Relaxed crystal structures

Mg2NiGa (F-43m), relaxed in PBE:
{"group": "F-43m", "cell": {"a": 6.306}, "sites": [["Ga", "4a", 0, 0, 0], ["Mg", "4b", 0.5, 0.5, 0.5], ["Ni", "4c", 0.25, 0.25, 0.25], ["Mg", "4d", 0.75, 0.75, 0.75]]}

Ni2Ga3Sb2 (R-3m), relaxed in PBE:
{"group": "R-3m", "cell": {"a": 4.061, "c": 30.148}, "sites": [["Ga", "3a", 0, 0, 0], ["Ni", "6c", 0, 0, 0.3097], ["Ga", "6c", 0, 0, 0.3938], ["Sb", "6c", 0, 0, 0.223]]}

Ni2Ga5 (R-3m), no spin, relaxed in r2SCAN:
{"group": "R-3m", "cell": {"a": 3.961, "c": 23.693}, "sites": [["Ga", "3a", 0, 0, 0], ["Ni", "6c", 0, 0, 0.3], ["Ga", "6c", 0, 0, 0.4063], ["Ga", "6c", 0, 0, 0.1964]]}

NiGa3 (Cmcm), relaxed in r2SCAN:
{"group": "Cmcm", "cell": {"a": 3.974, "b": 15.366, "c": 4.05}, "sites": [["Ni", "4c", 0, 0.1552, 0.25], ["Ga", "4c", 0, 0.7464, 0.25], ["Ga", "4c", 0, 0.5632, 0.25], ["Ga", "4c", 0, 0.924, 0.25]]}

Ni2Ga3Bi2 (R-3m), relaxed in PBE:
{"group": "R-3m", "cell": {"a": 4.079, "c": 31.039}, "sites": [["Ga", "3a", 0, 0, 0], ["Ni", "6c", 0, 0, 0.3102], ["Ga", "6c", 0, 0, 0.3902], ["Bi", "6c", 0, 0, 0.2223]]}

Ni2Ga3Sb (R-3m), relaxed in r2SCAN:
{"group": "R-3m", "cell": {"a": 4.021, "c": 44.371}, "sites": [["Ga", "6c", 0, 0, 0.0538], ["Ni", "6c", 0, 0, 0.2631], ["Ni", "6c", 0, 0, 0.3724], ["Ga", "6c", 0, 0, 0.318], ["Ga", "6c", 0, 0, 0.4282], ["Sb", "6c", 0, 0, 0.2048]]}

Ni2Ga3Bi (R-3m), relaxed in r2SCAN:
{"group": "R-3m", "cell": {"a": 4.019, "c": 45.576}, "sites": [["Ga", "6c", 0, 0, 0.0526], ["Ni", "6c", 0, 0, 0.2646], ["Ni", "6c", 0, 0, 0.3713], ["Ga", "6c", 0, 0, 0.3183], ["Ga", "6c", 0, 0, 0.4249], ["Bi", "6c", 0, 0, 0.205]]}

Ni2Ga3Bi (P-3m1), no spin, relaxed in r2SCAN:
{"group": "P-3m1", "cell": {"a": 4.02, "c": 15.06}, "sites": [["Ga", "2c", 0, 0, 0.1591], ["Ni", "2d", "1/3", "2/3", 0.208], ["Ni", "2d", "1/3", "2/3", 0.8851], ["Ga", "2d", "1/3", "2/3", 0.0454], ["Ga", "2d", "1/3", "2/3", 0.7232], ["Bi", "2d", "1/3", "2/3", 0.3883]]}

Ni2ZnGa2Bi (P-3m1), relaxed in PBE:
{"group": "P-3m1", "cell": {"a": 4.05, "c": 15.15}, "sites": [["Ga", "2c", 0, 0, 0.1695], ["Ni", "2d", "1/3", "2/3", 0.2082], ["Ni", "2d", "1/3", "2/3", 0.8854], ["Ga", "2d", "1/3", "2/3", 0.0464], ["Zn", "2d", "1/3", "2/3", 0.72], ["Bi", "2d", "1/3", "2/3", 0.3899]]}

Ni2ZnGa2Sb (P-3m1), relaxed in PBE:
{"group": "P-3m1", "cell": {"a": 4.045, "c": 14.827}, "sites": [["Ga", "2c", 0, 0, 0.1734], ["Ni", "2d", "1/3", "2/3", 0.2131], ["Ni", "2d", "1/3", "2/3", 0.8825], ["Ga", "2d", "1/3", "2/3", 0.0472], ["Zn", "2d", "1/3", "2/3", 0.711], ["Sb", "2d", "1/3", "2/3", 0.3889]]}

Ni2ZnGa2Bi (R-3m), no spin, relaxed in r2SCAN:
{"group": "R-3m", "cell": {"a": 4, "c": 45.418}, "sites": [["Ga", "6c", 0, 0, 0.0556], ["Ni", "6c", 0, 0, 0.2647], ["Ni", "6c", 0, 0, 0.371], ["Ga", "6c", 0, 0, 0.318], ["Zn", "6c", 0, 0, 0.4253], ["Bi", "6c", 0, 0, 0.2052]]}

MgNi2Ga2Bi (P-3m1), relaxed in r2SCAN:
{"group": "P-3m1", "cell": {"a": 4.033, "c": 15.506}, "sites": [["Ga", "2c", 0, 0, 0.1618], ["Ni", "2d", "1/3", "2/3", 0.1997], ["Ni", "2d", "1/3", "2/3", 0.8894], ["Ga", "2d", "1/3", "2/3", 0.0448], ["Mg", "2d", "1/3", "2/3", 0.7236], ["Bi", "2d", "1/3", "2/3", 0.3904]]}
